Relaxed structures from a DFT study of the reaction O-Hf(NEtMe)3* + H2O2 → O-Hf(NEtMe)2(OOH)* + HNEtMe (co-reactant's ligand exchange; following O-H* + Hf(NEtMe)4 → O-Hf(NEtMe)3* + HNEtMe; the grafted Hf is bonded to one O and one OH of the surface) on α-cristobalite SiO2(101) with 4.9 single silanols per nm²

They can include metastable forms and reference structures, such as a clean host or a free molecule. Learned potentials proposed many of the starting structures, and made any amorphous part.

A slab (C6H32HfN2O66Si32), relaxed in r2SCAN+rVV10 with the first 40 atoms held:
139
Lattice="12.8567 0 0 -2.0524 12.6918 0 0 0 27.5" pbc="T T F"
H 7.08 2.814 6
H 3.353 5.987 6
H -0.375 9.16 6
H 8.755 12.333 6
H 1.73 0.184 6.474
H 10.859 3.357 6.474
H 7.132 6.53 6.474
H 3.405 9.703 6.474
O 5.86 1.102 7.332
O 2.133 4.275 7.332
O 11.262 7.448 7.332
O 7.535 10.621 7.332
Si 6.589 2.542 7.355
Si 2.862 5.715 7.355
Si -0.866 8.888 7.355
Si 8.264 12.061 7.355
Si 2.254 0.295 7.843
O 9.267 0.518 7.773
Si 11.383 3.467 7.843
O 5.539 3.691 7.773
Si 7.656 6.64 7.843
O 1.812 6.864 7.773
Si 3.929 9.813 7.843
O 10.941 10.037 7.773
O 0 2.816 7.898
O 9.129 5.989 7.898
O 5.402 9.162 7.898
O 1.675 12.335 7.898
Si 5.232 0.017 8.345
O 2.383 1.84 8.29
Si 1.505 3.19 8.345
O 11.512 5.013 8.29
Si 10.634 6.363 8.345
O 7.785 8.186 8.29
Si 6.907 9.536 8.345
O 4.058 11.358 8.29
O 7.806 2.577 8.414
O 4.078 5.75 8.414
O 0.351 8.923 8.414
O 9.481 12.096 8.414
Si 9.108 1.72 8.851
O 10.406 2.678 8.864
Si 5.378 4.891 8.854
O 6.679 5.849 8.863
Si 1.65 8.064 8.852
O 2.954 9.019 8.863
Si 10.78 11.237 8.851
O -0.777 12.195 8.863
O 5.229 0.693 9.807
O 1.523 3.828 9.825
O 10.651 7.003 9.825
O 6.91 10.171 9.831
O 1.465 7.477 10.345
O 10.581 10.652 10.343
O 8.944 1.138 10.353
O 5.196 4.32 10.355
Si 4.544 0.428 11.242
O 9.184 5.349 11.241
O 1.735 11.693 11.172
O 0.075 2.173 11.26
Si 0.863 3.59 11.274
Si 9.977 6.761 11.265
O 5.48 8.516 11.285
Si 6.263 9.933 11.284
O 3.542 1.628 11.629
O -0.153 4.804 11.603
O 8.961 7.97 11.602
O 5.243 11.134 11.644
Si 9.427 1.365 11.884
Si 5.662 4.515 11.895
Si 1.928 7.713 11.88
Si 11.089 10.855 11.869
O 7.137 3.912 12.148
O 3.395 7.086 12.147
O -0.299 10.234 12.084
O 10.888 0.754 12.173
O 9.525 2.931 12.249
O 2.071 9.276 12.227
O -1.652 12.421 12.239
O 5.747 0.454 12.329
O 5.777 6.084 12.275
Si 1.243 10.668 12.347
Si 12.447 1.113 12.394
O 2.016 3.612 12.403
Si 8.683 4.301 12.379
O 11.133 6.776 12.396
Si 4.939 7.454 12.386
O 7.434 9.969 12.399
Si -0.389 5.929 12.746
Si 8.754 9.098 12.747
Si 5.015 12.321 12.712
O 8.359 0.584 12.828
Si 3.33 2.743 12.798
O 4.617 3.732 12.842
O 0.871 6.938 12.83
O 10.034 10.077 12.824
O 1.535 11.378 13.74
O 8.915 4.969 13.847
O -0.148 1.756 13.867
O 5.142 8.114 13.878
H 0.774 1.75 14.166
O 2.971 2.081 14.219
H 9.823 4.933 14.178
O -0.738 5.219 14.171
H 6.055 8.139 14.201
O 8.389 8.395 14.171
O 4.618 11.713 14.189
H 6.042 1.611 14.392
H -0.273 4.406 14.393
H 8.81 7.554 14.377
H 3.611 1.583 14.814
H 5.264 11.297 14.772
H 3.973 9.064 14.906
H -0.949 10.147 15.007
C 5.866 1.764 15.455
O 3.245 9.401 15.473
H 10.601 11.213 15.541
Hf 2.5 11.52 15.484
H 5.586 2.817 15.572
H -0.147 12.455 15.568
C -1.345 10.703 15.86
N 4.812 0.874 15.958
H 6.814 1.615 15.988
O 3.92 10.36 16.39
C -0.312 11.708 16.356
H 11.24 9.987 16.637
N 0.974 11.117 16.715
H 3.842 3.364 16.778
H 2.494 2.232 16.884
H -0.711 12.264 17.22
C 4.414 1.322 17.312
C 3.452 2.506 17.329
H 3.948 0.487 17.837
H 0.274 9.455 17.831
H 5.321 1.582 17.875
C 0.941 10.32 17.922
H 1.94 9.945 18.145
H 3.271 2.824 18.358
H 0.595 10.914 18.781

A slab (C6H32HfN2O66Si32), relaxed in r2SCAN+rVV10 with the first 40 atoms held:
139
Lattice="12.8567 0 0 -2.0524 12.6918 0 0 0 27.5" pbc="T T F"
H 7.08 2.814 6
H 3.353 5.987 6
H -0.375 9.16 6
H 8.755 12.333 6
H 1.73 0.184 6.474
H 10.859 3.357 6.474
H 7.132 6.53 6.474
H 3.405 9.703 6.474
O 5.86 1.102 7.332
O 2.133 4.275 7.332
O 11.262 7.448 7.332
O 7.535 10.621 7.332
Si 6.589 2.542 7.355
Si 2.862 5.715 7.355
Si -0.866 8.888 7.355
Si 8.264 12.061 7.355
Si 2.254 0.295 7.843
O 9.267 0.518 7.773
Si 11.383 3.467 7.843
O 5.539 3.691 7.773
Si 7.656 6.64 7.843
O 1.812 6.864 7.773
Si 3.929 9.813 7.843
O 10.941 10.037 7.773
O 0 2.816 7.898
O 9.129 5.989 7.898
O 5.402 9.162 7.898
O 1.675 12.335 7.898
Si 5.232 0.017 8.345
O 2.383 1.84 8.29
Si 1.505 3.19 8.345
O 11.512 5.013 8.29
Si 10.634 6.363 8.345
O 7.785 8.186 8.29
Si 6.907 9.536 8.345
O 4.058 11.358 8.29
O 7.806 2.577 8.414
O 4.078 5.75 8.414
O 0.351 8.923 8.414
O 9.481 12.096 8.414
Si 9.107 1.72 8.851
O 10.407 2.677 8.864
Si 5.378 4.891 8.854
O 6.679 5.85 8.863
Si 1.651 8.064 8.851
O 2.954 9.019 8.864
Si 10.78 11.237 8.852
O -0.776 12.193 8.863
O 5.227 0.7 9.804
O 1.528 3.828 9.825
O 10.656 7.003 9.824
O 6.911 10.17 9.831
O 1.466 7.467 10.34
O 10.575 10.655 10.345
O 8.939 1.141 10.354
O 5.197 4.322 10.356
Si 4.546 0.429 11.241
O 9.19 5.347 11.24
O 1.743 11.69 11.159
O 0.084 2.166 11.252
Si 0.87 3.584 11.274
Si 9.986 6.758 11.265
O 5.492 8.512 11.291
Si 6.272 9.931 11.288
O 3.54 1.62 11.645
O -0.151 4.795 11.601
O 8.972 7.969 11.602
O 5.249 11.128 11.65
Si 9.427 1.363 11.883
Si 5.665 4.514 11.896
Si 1.933 7.701 11.873
Si 11.09 10.853 11.87
O 7.141 3.911 12.144
O 3.402 7.081 12.142
O -0.296 10.233 12.071
O 10.889 0.751 12.161
O 2.075 9.267 12.209
O -1.651 12.417 12.247
O 5.752 0.45 12.325
O 9.527 2.929 12.254
O 5.783 6.082 12.283
Si 1.249 10.657 12.323
Si 12.447 1.112 12.389
O 2.02 3.608 12.406
Si 8.686 4.301 12.377
O 11.141 6.77 12.396
Si 4.944 7.451 12.391
O 7.448 9.971 12.397
Si -0.383 5.919 12.746
Si 5.018 12.318 12.714
O 8.364 0.58 12.83
Si 3.332 2.741 12.813
O 4.623 3.728 12.842
O 0.878 6.929 12.828
Si 8.763 9.094 12.75
O 10.047 10.072 12.838
O 1.543 11.359 13.722
O 8.915 4.975 13.844
O -0.16 1.766 13.858
O 5.141 8.114 13.882
H 0.754 1.735 14.181
O 2.991 2.094 14.241
H 9.822 4.935 14.178
O -0.73 5.209 14.17
H 6.054 8.138 14.205
O 8.393 8.382 14.169
O 4.611 11.712 14.19
H 6.099 1.631 14.378
H -0.278 4.386 14.381
H 8.789 7.524 14.354
H 3.66 1.575 14.81
H 5.259 11.336 14.796
H 3.992 9.116 14.949
H -0.521 11.252 15.088
C 5.935 1.729 15.45
O 3.257 9.439 15.514
Hf 2.469 11.534 15.467
H 5.723 2.79 15.638
N 4.8 0.904 15.886
H 6.872 1.483 15.96
C -0.517 11.22 16.18
H 10.513 12.368 16.31
H 1.178 0.652 16.411
O 3.898 10.421 16.428
H -1.007 10.278 16.472
N 0.871 11.194 16.636
C -1.329 12.397 16.711
H 4.041 2.505 17.023
C 4.262 1.435 17.154
H 3.314 0.937 17.358
H -1.4 12.385 17.8
C 0.996 10.865 18.046
H 6.136 1.791 18.207
C 5.195 1.256 18.344
H 0.429 9.955 18.284
H 2.041 10.68 18.302
H 5.428 0.198 18.496
H 0.627 11.666 18.701
H 4.729 1.634 19.257

A slab (C6H32HfN2O66Si32), relaxed in r2SCAN+rVV10 with the first 40 atoms held:
139
Lattice="12.8567 0 0 -2.0524 12.6918 0 0 0 27.5" pbc="T T F"
H 7.08 2.814 6
H 3.353 5.987 6
H -0.375 9.16 6
H 8.755 12.333 6
H 1.73 0.184 6.474
H 10.859 3.357 6.474
H 7.132 6.53 6.474
H 3.405 9.703 6.474
O 5.86 1.102 7.332
O 2.133 4.275 7.332
O 11.262 7.448 7.332
O 7.535 10.621 7.332
Si 6.589 2.542 7.355
Si 2.862 5.715 7.355
Si -0.866 8.888 7.355
Si 8.264 12.061 7.355
Si 2.254 0.294 7.843
O 9.266 0.518 7.774
Si 11.383 3.467 7.843
O 5.539 3.691 7.774
Si 7.656 6.64 7.843
O 1.812 6.864 7.774
Si 3.929 9.813 7.843
O 10.942 10.037 7.774
O 0 2.816 7.898
O 9.129 5.989 7.898
O 5.402 9.162 7.898
O 1.675 12.335 7.898
Si 5.232 0.017 8.345
O 2.383 1.84 8.29
Si 1.505 3.19 8.345
O 11.512 5.013 8.29
Si 10.634 6.363 8.345
O 7.785 8.186 8.29
Si 6.907 9.536 8.345
O 4.058 11.358 8.29
O 7.806 2.577 8.414
O 4.078 5.75 8.414
O 0.351 8.923 8.414
O 9.48 12.096 8.414
Si 9.108 1.72 8.851
O 10.406 2.678 8.864
Si 5.378 4.891 8.855
O 6.679 5.85 8.864
Si 1.651 8.064 8.852
O 2.954 9.019 8.864
Si 10.78 11.238 8.851
O -0.776 12.195 8.863
O 5.23 0.696 9.806
O 1.525 3.831 9.824
O 10.649 7.002 9.826
O 6.91 10.171 9.831
O 1.465 7.476 10.345
O 10.581 10.655 10.343
O 8.944 1.134 10.352
O 5.196 4.319 10.356
Si 4.545 0.431 11.241
O 1.735 11.696 11.17
O 0.069 2.182 11.256
Si 0.862 3.595 11.272
O 9.177 5.36 11.252
Si 9.977 6.768 11.269
O 5.479 8.519 11.287
Si 6.262 9.936 11.284
O 3.542 1.63 11.631
O -0.15 4.813 11.601
O 8.97 7.985 11.606
O 5.243 11.138 11.641
Si 9.427 1.366 11.881
Si 5.662 4.516 11.896
Si 1.929 7.713 11.879
Si 11.091 10.865 11.867
O 3.396 7.087 12.15
O -0.3 10.239 12.084
O 10.887 0.756 12.174
O 9.526 2.934 12.236
O 7.136 3.911 12.153
O 2.073 9.278 12.221
O -1.646 12.431 12.232
O 5.747 0.456 12.329
O 5.777 6.085 12.274
Si 1.244 10.668 12.341
Si 12.446 1.12 12.392
O 2.014 3.612 12.403
Si 8.682 4.302 12.382
O 11.134 6.78 12.4
Si 4.94 7.455 12.387
O 7.431 9.974 12.4
Si -0.388 5.933 12.748
Si 8.757 9.113 12.749
Si 5.015 12.324 12.711
O 8.359 0.588 12.827
Si 3.328 2.746 12.798
O 4.615 3.735 12.844
O 0.871 6.944 12.833
O 10.034 10.097 12.827
O 1.538 11.372 13.738
O -0.149 1.762 13.864
O 8.915 4.952 13.857
O 5.147 8.112 13.879
H 0.771 1.751 14.168
O 2.966 2.085 14.221
H 9.825 4.922 14.183
O -0.735 5.221 14.171
H 6.059 8.13 14.204
O 8.393 8.42 14.178
O 4.616 11.714 14.186
H 6.007 1.634 14.377
H -0.272 4.407 14.394
H 8.869 7.623 14.432
H 3.599 1.58 14.81
H 5.262 11.31 14.776
H 3.986 9.074 14.916
H -0.748 9.622 15.06
C 5.857 1.769 15.447
H -0.412 12.067 15.38
O 3.255 9.404 15.484
Hf 2.489 11.514 15.482
H 5.558 2.815 15.587
H 10.611 10.415 15.566
H 6.824 1.635 15.949
C -1.235 10.15 15.883
N 4.839 0.852 15.965
C -0.443 11.401 16.25
O 3.919 10.372 16.398
H -1.318 9.465 16.728
N 0.925 11.129 16.683
H 3.675 3.235 16.807
H 2.45 1.974 16.961
H -0.969 11.954 17.044
C 4.462 1.271 17.333
C 3.387 2.351 17.377
H 4.103 0.405 17.893
H 5.363 1.627 17.851
C 1.001 10.554 18.012
H 0.474 9.595 18.081
H 2.041 10.371 18.287
H 3.203 2.661 18.408
H 0.559 11.228 18.761

A slab (C6H32HfN2O66Si32), relaxed in r2SCAN+rVV10 with the first 40 atoms held:
139
Lattice="12.8567 0 0 -2.0524 12.6918 0 0 0 27.5" pbc="T T F"
H 7.08 2.814 6
H 3.353 5.987 6
H -0.375 9.16 6
H 8.755 12.333 6
H 1.73 0.184 6.474
H 10.859 3.357 6.474
H 7.132 6.53 6.474
H 3.405 9.703 6.474
O 5.86 1.102 7.332
O 2.133 4.275 7.332
O 11.262 7.448 7.332
O 7.535 10.621 7.332
Si 6.589 2.542 7.355
Si 2.862 5.715 7.355
Si -0.866 8.888 7.355
Si 8.264 12.061 7.355
Si 2.254 0.294 7.843
O 9.266 0.518 7.774
Si 11.383 3.467 7.843
O 5.539 3.691 7.774
Si 7.656 6.64 7.843
O 1.812 6.864 7.774
Si 3.929 9.813 7.843
O 10.942 10.037 7.774
O 0 2.816 7.898
O 9.129 5.989 7.898
O 5.402 9.162 7.898
O 1.675 12.335 7.898
Si 5.232 0.017 8.345
O 2.383 1.84 8.29
Si 1.505 3.19 8.345
O 11.512 5.013 8.29
Si 10.634 6.363 8.345
O 7.785 8.186 8.29
Si 6.907 9.536 8.345
O 4.058 11.358 8.29
O 7.806 2.577 8.414
O 4.078 5.75 8.414
O 0.351 8.923 8.414
O 9.48 12.096 8.414
Si 9.104 1.72 8.847
Si 5.38 4.893 8.846
Si 10.775 11.24 8.848
O 10.41 2.672 8.864
O 6.679 5.851 8.862
Si 1.649 8.062 8.853
O 2.951 9.019 8.865
O -0.772 12.188 8.868
O 5.242 0.636 9.836
O 1.552 3.8 9.839
O 10.697 7.018 9.815
O 6.909 10.172 9.835
O 8.898 1.151 10.342
O 5.218 4.293 10.334
O 1.452 7.462 10.341
O 10.525 10.689 10.345
O 9.304 5.282 11.181
Si 4.635 0.394 11.311
O 0.183 2.085 11.279
Si 0.94 3.518 11.301
Si 10.052 6.714 11.253
O 5.492 8.525 11.291
Si 6.296 9.929 11.309
O 1.814 11.661 11.323
O 9 7.881 11.613
O 3.618 1.594 11.679
O -0.111 4.697 11.65
O 5.319 11.137 11.731
Si 9.458 1.334 11.848
Si 5.75 4.52 11.846
Si 1.97 7.638 11.866
O -0.299 10.157 11.923
Si 11.086 10.807 11.853
O 10.922 0.67 11.978
O 7.224 3.898 12.066
O 3.442 7.007 12.054
O 9.62 2.893 12.248
O 5.869 6.089 12.192
Si 8.769 4.262 12.327
O 2.081 9.197 12.259
Si 1.213 10.557 12.347
O 5.827 0.445 12.4
Si 12.441 1.045 12.369
O 2.099 3.558 12.429
O 11.213 6.727 12.379
Si 4.971 7.423 12.362
O 7.497 9.892 12.397
O -1.637 12.344 12.359
O 8.44 0.592 12.849
Si 3.461 2.755 12.805
O 4.721 3.758 12.822
Si -0.334 5.855 12.758
O 0.941 6.844 12.837
Si 8.799 9.01 12.754
O 10.085 9.993 12.834
Si 5.096 12.31 12.832
O 12.553 1.761 13.827
O 8.969 4.981 13.782
O 1.256 11.128 13.843
O 5.076 7.994 13.875
H 9.873 4.955 14.128
O -0.692 5.165 14.195
H 8.669 7.339 14.223
H 5.94 8.282 14.187
O 8.521 8.292 14.19
O 3.373 2.142 14.302
H -0.353 4.272 14.326
O 4.898 11.714 14.32
H 0.183 1.287 14.521
H 2.539 1.726 14.573
H 4.06 11.882 14.778
H -1.279 10.416 14.901
H 3.511 9.659 15.161
O 1.56 0.451 15.414
H -1.341 8.866 15.7
Hf 0.964 11.683 15.687
C -1.33 9.948 15.894
H 9.374 10.08 15.953
C 3.285 9.554 16.222
H 2.235 9.261 16.328
H 3.88 8.719 16.592
N -0.124 10.302 16.648
C 10.228 10.38 16.56
N 2.783 11.958 16.564
H 4.698 1.361 16.748
H 10.2 11.468 16.675
H 6.346 0.73 16.759
O 2.051 0.785 16.766
H 4.67 11.074 16.828
C 3.612 10.827 16.988
C 5.32 0.533 17.093
H 1.342 0.427 17.325
H 10.113 9.925 17.545
H 0.163 8.422 17.564
C 0.097 9.488 17.824
H 3.491 10.666 18.071
H 5.322 0.537 18.192
H 1.03 9.775 18.313
H -0.708 9.6 18.559
